Relaxed structures from a DFT study of these cases:
- MoCl5 adsorbed on a full inhibitor layer of benzenethiol (bound by PhSH → C6H5S* + ½ H2; 2.8 per nm²) on bare TiN(100)
- the reaction [C6H5S]* + MoCl5 → Cl* + [C6H5S]MoCl4* at a full inhibitor layer of benzenethiol (bound by PhSH → C6H5S* + ½ H2; 2.8 per nm²) on bare TiN(100)
- the reaction MoCl5 → MoCl4* + Cl* at a full inhibitor layer of benzenethiol (bound by PhSH → C6H5S* + ½ H2; 2.8 per nm²) on bare TiN(100)
- the reaction MoCl5 → MoCl5* (between the inhibitors) at a full inhibitor layer of benzenethiol (bound by PhSH → C6H5S* + ½ H2; 2.8 per nm²) on bare TiN(100)
- MoCl5 adsorbed on a full inhibitor layer of benzenethiol (bound by PhSH → C6H5S* + ½ H2; 2.8 per nm²), less one molecule per cell, on bare TiN(100)
- the reaction MoCl5 → MoCl4* + Cl* at a full inhibitor layer of benzenethiol (bound by PhSH → C6H5S* + ½ H2; 2.8 per nm²), less one molecule per cell, on bare TiN(100)

They can include metastable forms and reference structures, such as a clean host or a free molecule. Learned potentials proposed many of the starting structures, and made any amorphous part.

A slab (C24Cl5H20MoN80S4Ti80, net moment 1.1 μB), relaxed in r2SCAN+rVV10 with the first 80 atoms held:
214
Lattice="13.3585 0 0 0 13.3585 0 0 0 27.5" pbc="T T F"
N 0 0 6
N 6.679 0 6
Ti 4.676 0.668 6
Ti 11.355 0.668 6
N 2.672 1.336 6
N 9.351 1.336 6
Ti 0.668 2.004 6
Ti 7.347 2.004 6
N 5.343 2.672 6
N 12.023 2.672 6
Ti 3.34 3.34 6
Ti 10.019 3.34 6
N 1.336 4.008 6
N 8.015 4.008 6
Ti 6.011 4.676 6
Ti 12.691 4.676 6
N 4.008 5.343 6
N 10.687 5.343 6
Ti 2.004 6.011 6
Ti 8.683 6.011 6
N 0 6.679 6
N 6.679 6.679 6
Ti 4.676 7.347 6
Ti 11.355 7.347 6
N 2.672 8.015 6
N 9.351 8.015 6
Ti 0.668 8.683 6
Ti 7.347 8.683 6
N 5.343 9.351 6
N 12.023 9.351 6
Ti 3.34 10.019 6
Ti 10.019 10.019 6
N 1.336 10.687 6
N 8.015 10.687 6
Ti 6.011 11.355 6
Ti 12.691 11.355 6
N 4.008 12.023 6
N 10.687 12.023 6
Ti 2.004 12.691 6
Ti 8.683 12.691 6
Ti 0 0 8.112
Ti 6.679 0 8.112
N 4.676 0.668 8.112
N 11.355 0.668 8.112
Ti 2.672 1.336 8.112
Ti 9.351 1.336 8.112
N 0.668 2.004 8.112
N 7.347 2.004 8.112
Ti 5.343 2.672 8.112
Ti 12.023 2.672 8.112
N 3.34 3.34 8.112
N 10.019 3.34 8.112
Ti 1.336 4.008 8.112
Ti 8.015 4.008 8.112
N 6.011 4.676 8.112
N 12.691 4.676 8.112
Ti 4.008 5.343 8.112
Ti 10.687 5.343 8.112
N 2.004 6.011 8.112
N 8.683 6.011 8.112
Ti 0 6.679 8.112
Ti 6.679 6.679 8.112
N 4.676 7.347 8.112
N 11.355 7.347 8.112
Ti 2.672 8.015 8.112
Ti 9.351 8.015 8.112
N 0.668 8.683 8.112
N 7.347 8.683 8.112
Ti 5.343 9.351 8.112
Ti 12.023 9.351 8.112
N 3.34 10.019 8.112
N 10.019 10.019 8.112
Ti 1.336 10.687 8.112
Ti 8.015 10.687 8.112
N 6.011 11.355 8.112
N 12.691 11.355 8.112
Ti 4.008 12.023 8.112
Ti 10.687 12.023 8.112
N 2.004 12.691 8.112
N 8.683 12.691 8.112
Ti 4.679 0.663 10.21
N 2.667 1.344 10.246
Ti 0.635 1.985 10.224
Ti 7.353 1.98 10.224
N 5.341 2.673 10.243
Ti 10.038 3.325 10.231
Ti 3.339 3.376 10.228
N 1.328 4.01 10.244
N 8.009 3.999 10.246
Ti 5.979 4.686 10.211
Ti 12.671 4.665 10.216
Ti 2.032 6.025 10.22
Ti 8.693 6.005 10.205
N 0.003 6.678 10.241
N 6.672 6.679 10.238
Ti 4.644 7.329 10.229
Ti 11.331 7.34 10.199
Ti 0.689 8.699 10.202
Ti 7.364 8.671 10.238
N 5.352 9.34 10.244
N 12.026 9.358 10.239
Ti 3.354 10.027 10.229
Ti 10.013 10.017 10.227
N 8.022 10.682 10.249
Ti 6.027 11.361 10.198
Ti 12.697 11.388 10.235
Ti 2.003 12.673 10.226
N -0.001 0.002 10.274
N 9.353 1.333 10.281
N 12.019 2.665 10.272
N 4.003 5.349 10.251
N 10.681 5.339 10.259
N 2.672 8.029 10.266
N 9.35 8.009 10.266
N 1.341 10.686 10.266
N 4.015 12.025 10.255
N 10.689 12.024 10.279
Ti 8.695 12.693 10.255
N 6.682 13.354 10.261
Ti 11.351 0.671 10.381
Ti 2.677 1.349 12.232
Ti 5.325 2.691 12.243
Ti 1.35 4.016 12.24
Ti 8.006 4.01 12.233
N 8.619 5.974 12.249
Ti 0 6.684 12.226
Ti 6.667 6.67 12.233
N 11.397 7.374 12.242
N 0.613 8.656 12.235
Ti 12.028 9.35 12.223
N 6.049 11.297 12.182
N 4.649 0.717 12.284
N 0.69 2.022 12.32
N 7.305 2.006 12.338
N 3.327 3.346 12.347
N 10.002 3.366 12.339
N 6.016 4.669 12.318
N 12.696 4.719 12.312
N 1.976 6.029 12.334
Ti 5.372 9.338 12.271
N 3.404 10.049 12.281
N 10.021 9.981 12.342
Ti 8.02 10.65 12.287
N 12.716 11.331 12.342
Ti 4.038 12.046 12.341
N 2.054 12.678 12.332
Ti 6.636 13.343 12.34
N 11.356 0.668 12.441
Ti 9.29 1.34 12.423
Ti 12.029 2.722 12.412
Ti 3.995 5.37 12.446
Ti 10.675 5.372 12.364
N 4.671 7.364 12.364
Ti 9.353 7.961 12.355
Ti 2.658 8.055 12.366
N 7.355 8.658 12.379
Ti 1.372 10.657 12.364
Ti 10.675 11.977 12.406
N 8.664 12.676 12.362
Ti 0.054 13.338 12.415
S 10.296 6.601 14.532
S 2.06 9.404 14.52
S 5.373 12.557 14.533
Mo 11.428 0.746 14.651
Cl 9.097 1.468 14.836
Cl 12.183 3.044 14.793
S 4.033 5.568 14.832
H 7.354 6.149 14.796
Cl 10.739 11.788 14.828
Cl 0.359 13.298 14.807
C 6.177 11.055 14.94
H 4.367 9.889 15.047
H 8.137 11.951 15.002
C 5.449 9.869 15.119
C 7.571 11.031 15.1
H 5.51 3.101 15.286
H 1.548 6.708 15.334
C 3.541 3.975 15.424
C 0.723 8.691 15.413
C 7.893 5.522 15.5
C 8.199 9.861 15.528
C 4.476 2.946 15.582
C 9.29 5.561 15.555
C 6.093 8.709 15.554
H 1.482 4.535 15.69
C 0.739 7.324 15.718
H 5.503 7.816 15.74
H 9.268 9.86 15.694
H 13.082 10.571 15.725
C 2.218 3.749 15.817
C 7.463 8.712 15.783
C 13.081 9.51 15.945
C 4.11 1.76 16.209
H 7.959 7.834 16.169
H 4.858 0.998 16.375
C 1.851 2.545 16.407
H 6.093 4.825 16.403
C 7.173 4.771 16.421
C 9.942 4.786 16.521
C 2.801 1.554 16.625
H 11.021 4.806 16.571
C 13.151 6.802 16.589
H 0.822 2.382 16.707
H 13.185 5.749 16.847
C 12.135 8.971 16.808
Cl 11.461 0.777 17.027
H 2.52 0.626 17.107
C 12.174 7.622 17.144
H 11.38 9.621 17.237
C 7.831 3.995 17.366
C 9.221 3.995 17.403
H 11.442 7.209 17.826
H 7.263 3.403 18.073
H 9.752 3.38 18.12

A slab (C24Cl5H20MoN80S4Ti80, net moment 2 μB), relaxed in r2SCAN+rVV10 with the first 80 atoms held:
214
Lattice="13.3585 0 0 0 13.3585 0 0 0 27.5" pbc="T T F"
N 0 0 6
N 6.679 0 6
Ti 4.676 0.668 6
Ti 11.355 0.668 6
N 2.672 1.336 6
N 9.351 1.336 6
Ti 0.668 2.004 6
Ti 7.347 2.004 6
N 5.343 2.672 6
N 12.023 2.672 6
Ti 3.34 3.34 6
Ti 10.019 3.34 6
N 1.336 4.008 6
N 8.015 4.008 6
Ti 6.011 4.676 6
Ti 12.691 4.676 6
N 4.008 5.343 6
N 10.687 5.343 6
Ti 2.004 6.011 6
Ti 8.683 6.011 6
N 0 6.679 6
N 6.679 6.679 6
Ti 4.676 7.347 6
Ti 11.355 7.347 6
N 2.672 8.015 6
N 9.351 8.015 6
Ti 0.668 8.683 6
Ti 7.347 8.683 6
N 5.343 9.351 6
N 12.023 9.351 6
Ti 3.34 10.019 6
Ti 10.019 10.019 6
N 1.336 10.687 6
N 8.015 10.687 6
Ti 6.011 11.355 6
Ti 12.691 11.355 6
N 4.008 12.023 6
N 10.687 12.023 6
Ti 2.004 12.691 6
Ti 8.683 12.691 6
Ti 0 0 8.112
Ti 6.679 0 8.112
N 4.676 0.668 8.112
N 11.355 0.668 8.112
Ti 2.672 1.336 8.112
Ti 9.351 1.336 8.112
N 0.668 2.004 8.112
N 7.347 2.004 8.112
Ti 5.343 2.672 8.112
Ti 12.023 2.672 8.112
N 3.34 3.34 8.112
N 10.019 3.34 8.112
Ti 1.336 4.008 8.112
Ti 8.015 4.008 8.112
N 6.011 4.676 8.112
N 12.691 4.676 8.112
Ti 4.008 5.343 8.112
Ti 10.687 5.343 8.112
N 2.004 6.011 8.112
N 8.683 6.011 8.112
Ti 0 6.679 8.112
Ti 6.679 6.679 8.112
N 4.676 7.347 8.112
N 11.355 7.347 8.112
Ti 2.672 8.015 8.112
Ti 9.351 8.015 8.112
N 0.668 8.683 8.112
N 7.347 8.683 8.112
Ti 5.343 9.351 8.112
Ti 12.023 9.351 8.112
N 3.34 10.019 8.112
N 10.019 10.019 8.112
Ti 1.336 10.687 8.112
Ti 8.015 10.687 8.112
N 6.011 11.355 8.112
N 12.691 11.355 8.112
Ti 4.008 12.023 8.112
Ti 10.687 12.023 8.112
N 2.004 12.691 8.112
N 8.683 12.691 8.112
Ti 11.334 0.65 10.247
Ti 4.667 0.66 10.228
N 2.672 1.337 10.248
Ti 0.678 2.009 10.222
Ti 7.356 1.992 10.232
N 5.345 2.67 10.241
N 12.021 2.666 10.243
Ti 3.339 3.369 10.221
Ti 10.016 3.355 10.211
N 1.329 4.01 10.242
N 8.006 4.005 10.245
Ti 5.998 4.685 10.221
Ti 12.678 4.684 10.224
Ti 2.013 5.997 10.224
Ti 8.698 5.993 10.232
N 6.683 6.679 10.244
Ti 4.664 7.326 10.231
Ti 11.348 7.337 10.229
N 9.355 8.019 10.246
Ti 0.672 8.72 10.236
Ti 7.352 8.686 10.22
N 5.34 9.342 10.241
Ti 3.343 10.039 10.234
N 8.023 10.683 10.245
Ti 6.016 11.358 10.202
Ti 12.692 11.352 10.24
Ti 2.004 12.662 10.235
N -0.001 0.003 10.252
N 6.678 -0.001 10.265
N 9.348 1.333 10.256
N 4.006 5.347 10.253
N 10.688 5.344 10.253
N 0.004 6.688 10.252
N 2.67 8.02 10.25
N 12.025 9.349 10.255
Ti 10.041 10.042 10.255
N 1.338 10.691 10.259
N 4.012 12.026 10.262
N 10.687 12.025 10.284
Ti 8.679 12.68 10.254
Ti 5.353 2.68 12.234
Ti 12.025 2.681 12.241
N 10.013 3.325 12.246
Ti 6.675 6.679 12.237
Ti 13.346 6.677 12.248
Ti 9.354 8.005 12.243
N 6.037 11.303 12.184
Ti 13.354 0.008 12.256
N 4.662 0.71 12.31
Ti 2.668 1.345 12.275
Ti 9.325 1.342 12.295
N 0.666 2.008 12.321
N 7.333 2.004 12.349
N 3.342 3.341 12.276
Ti 1.327 4.001 12.28
Ti 8.009 4.011 12.284
N 6.017 4.677 12.328
N 12.705 4.679 12.326
N 1.98 6.023 12.326
Ti 2.664 8.017 12.25
N 0.683 8.677 12.335
N 7.348 8.672 12.325
Ti 5.354 9.33 12.271
Ti 12.046 9.353 12.295
N 3.358 10.015 12.337
Ti 8.022 10.663 12.287
N 12.685 11.363 12.312
Ti 4.041 12.037 12.349
Ti 6.647 13.344 12.342
N 11.36 0.691 12.367
Ti 4 5.343 12.421
Ti 10.682 5.33 12.401
N 8.67 6.021 12.356
N 4.672 7.345 12.376
N 11.353 7.341 12.356
N 10.024 10.007 12.385
Ti 10.677 12.045 12.408
N 2.021 12.711 12.358
N 8.668 12.692 12.379
Ti 1.369 10.726 12.457
S 5.379 12.459 14.596
H 12.019 9.989 14.736
S 10.671 4.78 14.82
S 1.379 11.014 14.846
C 9.281 3.72 14.949
S 3.814 5.148 14.875
C 6.125 10.899 14.885
H 8.148 11.666 14.902
H 10.45 1.895 14.966
C 9.452 2.317 15.028
C 2.745 3.751 15.018
H 0.926 4.901 15.033
H 7.835 5.303 15.039
C 5.346 9.734 15.019
H 4.264 9.824 14.992
C 7.526 10.78 14.962
Cl 10.765 12.2 14.985
H 4.335 2.291 15.093
C 3.261 2.442 15.101
C 1.35 3.903 15.06
C 7.982 4.229 15.073
C 12.677 9.177 15.054
C 2.418 1.343 15.252
C 8.381 1.493 15.345
C 0.512 2.799 15.26
H 11.097 7.73 15.27
C 5.956 8.511 15.325
C 0.676 9.46 15.28
C 8.118 9.558 15.284
H 2.847 0.35 15.352
C 1.036 1.519 15.353
H 12.802 2.972 15.353
C 6.914 3.388 15.413
C 12.151 7.941 15.414
H 9.195 9.529 15.422
H 8.555 0.43 15.463
H 0.391 0.663 15.524
H 5.331 7.635 15.479
C 7.338 8.422 15.48
C 7.114 2.03 15.576
H 5.94 3.838 15.575
H 7.801 7.487 15.777
H 6.308 1.379 15.888
C 1.482 8.48 15.862
C 12.964 6.967 15.99
H 2.523 8.699 16.067
C 0.95 7.247 16.216
H 12.537 6.021 16.298
H 1.592 6.507 16.68
Cl 11.651 1.204 17.349
Cl 8.546 12.212 17.696
Cl 12.121 10.723 17.779
Mo 10.782 12.521 17.769
Cl 10.825 12.802 20.023

A slab (C24Cl5H20MoN80S4Ti80, net moment 1.1 μB), relaxed in r2SCAN+rVV10 with the first 80 atoms held:
214
Lattice="13.3585 0 0 0 13.3585 0 0 0 27.5" pbc="T T F"
N 0 0 6
N 6.679 0 6
Ti 4.676 0.668 6
Ti 11.355 0.668 6
N 2.672 1.336 6
N 9.351 1.336 6
Ti 0.668 2.004 6
Ti 7.347 2.004 6
N 5.343 2.672 6
N 12.023 2.672 6
Ti 3.34 3.34 6
Ti 10.019 3.34 6
N 1.336 4.008 6
N 8.015 4.008 6
Ti 6.011 4.676 6
Ti 12.691 4.676 6
N 4.008 5.343 6
N 10.687 5.343 6
Ti 2.004 6.011 6
Ti 8.683 6.011 6
N 0 6.679 6
N 6.679 6.679 6
Ti 4.676 7.347 6
Ti 11.355 7.347 6
N 2.672 8.015 6
N 9.351 8.015 6
Ti 0.668 8.683 6
Ti 7.347 8.683 6
N 5.343 9.351 6
N 12.023 9.351 6
Ti 3.34 10.019 6
Ti 10.019 10.019 6
N 1.336 10.687 6
N 8.015 10.687 6
Ti 6.011 11.355 6
Ti 12.691 11.355 6
N 4.008 12.023 6
N 10.687 12.023 6
Ti 2.004 12.691 6
Ti 8.683 12.691 6
Ti 0 0 8.112
Ti 6.679 0 8.112
N 4.676 0.668 8.112
N 11.355 0.668 8.112
Ti 2.672 1.336 8.112
Ti 9.351 1.336 8.112
N 0.668 2.004 8.112
N 7.347 2.004 8.112
Ti 5.343 2.672 8.112
Ti 12.023 2.672 8.112
N 3.34 3.34 8.112
N 10.019 3.34 8.112
Ti 1.336 4.008 8.112
Ti 8.015 4.008 8.112
N 6.011 4.676 8.112
N 12.691 4.676 8.112
Ti 4.008 5.343 8.112
Ti 10.687 5.343 8.112
N 2.004 6.011 8.112
N 8.683 6.011 8.112
Ti 0 6.679 8.112
Ti 6.679 6.679 8.112
N 4.676 7.347 8.112
N 11.355 7.347 8.112
Ti 2.672 8.015 8.112
Ti 9.351 8.015 8.112
N 0.668 8.683 8.112
N 7.347 8.683 8.112
Ti 5.343 9.351 8.112
Ti 12.023 9.351 8.112
N 3.34 10.019 8.112
N 10.019 10.019 8.112
Ti 1.336 10.687 8.112
Ti 8.015 10.687 8.112
N 6.011 11.355 8.112
N 12.691 11.355 8.112
Ti 4.008 12.023 8.112
Ti 10.687 12.023 8.112
N 2.004 12.691 8.112
N 8.683 12.691 8.112
Ti 4.684 0.656 10.2
N 2.665 1.337 10.241
Ti 0.639 2.011 10.238
Ti 7.365 1.978 10.216
N 5.343 2.674 10.233
Ti 3.314 3.361 10.205
N 8.01 3.998 10.244
Ti 5.997 4.694 10.225
Ti 12.691 4.661 10.227
Ti 2.008 6.017 10.227
Ti 8.678 6.006 10.196
N 6.665 6.677 10.237
N 13.353 6.682 10.247
Ti 4.649 7.334 10.237
Ti 11.332 7.339 10.217
Ti 0.688 8.7 10.205
Ti 7.365 8.65 10.236
N 5.351 9.342 10.237
N 12.026 9.355 10.242
Ti 3.346 10.037 10.215
Ti 10.017 10.022 10.219
N 8.02 10.678 10.249
Ti 6.028 11.363 10.2
Ti 12.701 11.383 10.234
Ti 2 12.675 10.229
Ti 8.698 12.7 10.244
N 0.001 0.008 10.279
N 9.36 1.333 10.28
N 12.015 2.669 10.282
Ti 10.03 3.33 10.255
N 1.329 4.012 10.264
N 3.998 5.345 10.261
N 10.683 5.338 10.266
N 2.672 8.026 10.26
N 9.351 8.011 10.253
N 1.34 10.688 10.267
N 4.017 12.026 10.257
N 10.694 12.025 10.276
N 6.685 13.353 10.254
Ti 11.356 0.666 10.391
Ti 2.679 1.352 12.23
Ti 5.348 2.682 12.21
N 8.623 5.979 12.179
Ti 13.351 6.692 12.247
N 0.621 8.668 12.24
Ti 5.362 9.338 12.225
Ti 12.03 9.345 12.228
N 6.047 11.29 12.226
N 4.654 0.719 12.258
N 0.69 2.03 12.347
N 7.312 2.003 12.334
N 3.363 3.302 12.259
Ti 7.988 4.012 12.267
N 5.991 4.666 12.343
N 12.691 4.718 12.336
Ti 3.968 5.331 12.323
Ti 10.655 5.391 12.339
N 1.99 6.068 12.297
Ti 6.643 6.658 12.286
N 11.384 7.367 12.304
Ti 9.358 7.989 12.347
N 10.012 9.976 12.329
N 3.413 10.052 12.265
Ti 8.012 10.654 12.264
N 12.722 11.335 12.338
Ti 4.049 12.052 12.343
N 2.058 12.678 12.334
N 8.666 12.664 12.344
Ti 6.646 13.335 12.341
Ti 9.288 1.341 12.414
Ti 12.029 2.736 12.424
N 9.992 3.36 12.357
Ti 1.356 4.024 12.401
N 4.657 7.355 12.393
Ti 2.664 8.06 12.356
N 7.346 8.67 12.376
Ti 1.378 10.662 12.366
Ti 10.682 11.974 12.404
Ti 0.055 13.336 12.422
N 11.358 0.668 12.455
S 2.12 9.453 14.532
S 5.378 12.788 14.518
S 2.222 4.653 14.646
S 9.767 6.675 14.584
Mo 11.411 0.64 14.673
Cl 9.055 1.255 14.84
H 3.893 2.177 14.839
Cl 12.029 2.99 14.835
H 0.976 6.805 14.832
H 7.076 7.712 14.814
Cl 10.76 11.662 14.805
H 8.111 11.822 14.765
Cl 0.376 13.329 14.816
C 8.228 5.894 14.883
C 7.03 6.635 14.924
H 9.08 3.923 15.091
C 8.164 4.505 15.09
C 5.826 6.016 15.27
H 4.923 6.614 15.348
C 7.45 11.121 15.268
C 6.072 11.378 15.311
C 6.949 3.901 15.426
C 0.34 7.517 15.352
C 0.688 8.873 15.378
C 5.784 4.653 15.54
C 3.153 2.194 15.636
H 6.932 2.835 15.632
C 2.258 3.264 15.749
H 4.855 4.186 15.837
H 9.056 9.886 15.974
C 7.987 10.061 15.995
H 12.395 5.993 16.101
C 12.639 7.05 16.118
C 5.243 10.535 16.059
H 4.176 10.72 16.086
C 13.292 9.76 16.151
H 0.187 10.813 16.167
H 3.841 0.351 16.472
C 3.135 1.165 16.573
C 1.348 3.272 16.81
C 7.162 9.252 16.766
C 5.79 9.484 16.783
H 0.656 4.099 16.903
C 11.901 7.933 16.9
C 12.226 9.284 16.906
Cl 11.416 0.611 17.042
H 7.585 8.437 17.341
H 5.137 8.85 17.373
H 11.073 7.567 17.494
H 11.652 9.984 17.503
C 2.218 1.178 17.615
C 1.321 2.233 17.727
H 2.199 0.366 18.331
H 0.589 2.245 18.525

A slab (C24H20N80S4Ti80), relaxed in r2SCAN+rVV10 with the first 80 atoms held:
208
Lattice="13.3585 0 0 0 13.3585 0 0 0 25" pbc="T T F"
N 0 0 6
N 6.679 0 6
Ti 4.676 0.668 6
Ti 11.355 0.668 6
N 2.672 1.336 6
N 9.351 1.336 6
Ti 0.668 2.004 6
Ti 7.347 2.004 6
N 5.343 2.672 6
N 12.023 2.672 6
Ti 3.34 3.34 6
Ti 10.019 3.34 6
N 1.336 4.008 6
N 8.015 4.008 6
Ti 6.011 4.676 6
Ti 12.691 4.676 6
N 4.008 5.343 6
N 10.687 5.343 6
Ti 2.004 6.011 6
Ti 8.683 6.011 6
N 0 6.679 6
N 6.679 6.679 6
Ti 4.676 7.347 6
Ti 11.355 7.347 6
N 2.672 8.015 6
N 9.351 8.015 6
Ti 0.668 8.683 6
Ti 7.347 8.683 6
N 5.343 9.351 6
N 12.023 9.351 6
Ti 3.34 10.019 6
Ti 10.019 10.019 6
N 1.336 10.687 6
N 8.015 10.687 6
Ti 6.011 11.355 6
Ti 12.691 11.355 6
N 4.008 12.023 6
N 10.687 12.023 6
Ti 2.004 12.691 6
Ti 8.683 12.691 6
Ti 0 0 8.112
Ti 6.679 0 8.112
N 4.676 0.668 8.112
N 11.355 0.668 8.112
Ti 2.672 1.336 8.112
Ti 9.351 1.336 8.112
N 0.668 2.004 8.112
N 7.347 2.004 8.112
Ti 5.343 2.672 8.112
Ti 12.023 2.672 8.112
N 3.34 3.34 8.112
N 10.019 3.34 8.112
Ti 1.336 4.008 8.112
Ti 8.015 4.008 8.112
N 6.011 4.676 8.112
N 12.691 4.676 8.112
Ti 4.008 5.343 8.112
Ti 10.687 5.343 8.112
N 2.004 6.011 8.112
N 8.683 6.011 8.112
Ti 0 6.679 8.112
Ti 6.679 6.679 8.112
N 4.676 7.347 8.112
N 11.355 7.347 8.112
Ti 2.672 8.015 8.112
Ti 9.351 8.015 8.112
N 0.668 8.683 8.112
N 7.347 8.683 8.112
Ti 5.343 9.351 8.112
Ti 12.023 9.351 8.112
N 3.34 10.019 8.112
N 10.019 10.019 8.112
Ti 1.336 10.687 8.112
Ti 8.015 10.687 8.112
N 6.011 11.355 8.112
N 12.691 11.355 8.112
Ti 4.008 12.023 8.112
Ti 10.687 12.023 8.112
N 2.004 12.691 8.112
N 8.683 12.691 8.112
Ti 4.68 0.664 10.211
Ti 11.366 0.666 10.232
N 2.668 1.336 10.245
N 9.354 1.335 10.248
Ti 0.667 2.022 10.233
Ti 7.346 1.987 10.224
N 5.336 2.676 10.236
Ti 3.313 3.354 10.221
N 8.012 3.999 10.235
Ti 6.014 4.683 10.213
Ti 12.696 4.661 10.232
N 4.005 5.348 10.244
Ti 2 6.008 10.238
Ti 8.682 6.01 10.2
N 6.671 6.682 10.237
N 13.353 6.678 10.25
Ti 11.336 7.334 10.233
Ti 4.656 7.351 10.229
Ti 0.683 8.691 10.213
Ti 7.372 8.668 10.246
N 5.351 9.349 10.244
N 12.024 9.346 10.25
Ti 3.336 10.039 10.223
Ti 10.016 10.007 10.233
Ti 6.024 11.363 10.211
Ti 12.716 11.353 10.248
N 10.69 12.018 10.245
Ti 2 12.68 10.247
Ti 8.666 12.685 10.238
N 0.006 0.001 10.256
N 6.677 -0.001 10.253
N 12.018 2.671 10.253
Ti 10.019 3.359 10.25
N 1.33 4.015 10.258
N 10.688 5.34 10.264
N 2.671 8.023 10.265
N 9.354 8.009 10.264
N 1.343 10.687 10.265
N 8.02 10.678 10.252
N 4.015 12.029 10.261
Ti 9.342 1.336 12.238
Ti 5.341 2.685 12.222
Ti 4.001 5.353 12.247
N 8.633 5.983 12.19
Ti 13.351 6.672 12.247
Ti 5.362 9.34 12.234
Ti 10.69 12.015 12.234
Ti 6.653 0.007 12.342
N 4.647 0.724 12.269
Ti 2.649 1.349 12.255
N 0.663 2.001 12.317
Ti 12.031 2.673 12.272
N 3.353 3.341 12.326
Ti 7.996 3.99 12.267
N 6.001 4.671 12.313
Ti 6.66 6.661 12.269
N 11.381 7.354 12.329
Ti 9.364 7.976 12.34
Ti 2.664 8.051 12.349
N 0.625 8.66 12.254
Ti 12.027 9.35 12.255
N 3.41 10.055 12.275
Ti 8.023 10.671 12.282
N 6.042 11.309 12.251
Ti 4.054 12.054 12.333
Ti 0.006 13.339 12.3
N 11.345 0.657 12.363
N 7.338 1.997 12.376
N 10.016 3.33 12.4
Ti 1.352 4.046 12.415
N 12.672 4.683 12.356
Ti 10.664 5.355 12.351
N 2.006 6.043 12.366
N 4.669 7.357 12.387
N 7.35 8.671 12.393
N 10.027 10.009 12.399
Ti 1.373 10.67 12.359
N 12.695 11.345 12.405
N 2.025 12.683 12.371
N 8.69 12.693 12.375
S 2.133 9.461 14.562
S 5.405 12.859 14.594
S 9.796 6.442 14.664
H 8.204 12.259 14.724
S 1.575 4.279 14.887
C 8.258 5.638 14.893
C 7.056 6.379 14.945
H 7.108 7.459 14.868
H 9.078 3.651 15.017
C 8.166 4.238 15.026
H 12.712 10.249 14.962
C 0 0.019 15.205
C 1.379 0.253 15.218
C 1.873 1.553 15.197
H 2.946 1.728 15.221
C 12.97 2.409 15.235
C 0.996 2.65 15.156
C 5.839 5.755 15.225
C 7.669 11.428 15.17
H 2.068 12.774 15.241
H 11.414 0.939 15.313
C 12.483 1.111 15.256
H 12.295 3.261 15.278
C 6.935 3.623 15.287
H 4.942 6.362 15.307
C 6.27 11.492 15.274
H 12.98 12.365 15.269
H 6.898 2.546 15.415
C 5.77 4.375 15.408
C 0.789 8.704 15.405
C 12.879 9.301 15.467
H 4.819 3.903 15.631
H 9.452 10.329 15.594
C 8.373 10.351 15.698
C 5.598 10.442 15.911
H 1.963 7.008 16.001
H 4.517 10.465 15.986
C 0.995 7.491 16.067
C 11.871 8.716 16.224
H 10.9 9.188 16.288
C 7.704 9.329 16.357
C 6.316 9.384 16.458
C 13.335 6.906 16.806
H 8.255 8.493 16.772
C 12.095 7.524 16.902
H 5.78 8.589 16.965
H 0.158 5.958 17.296
H 11.298 7.069 17.475
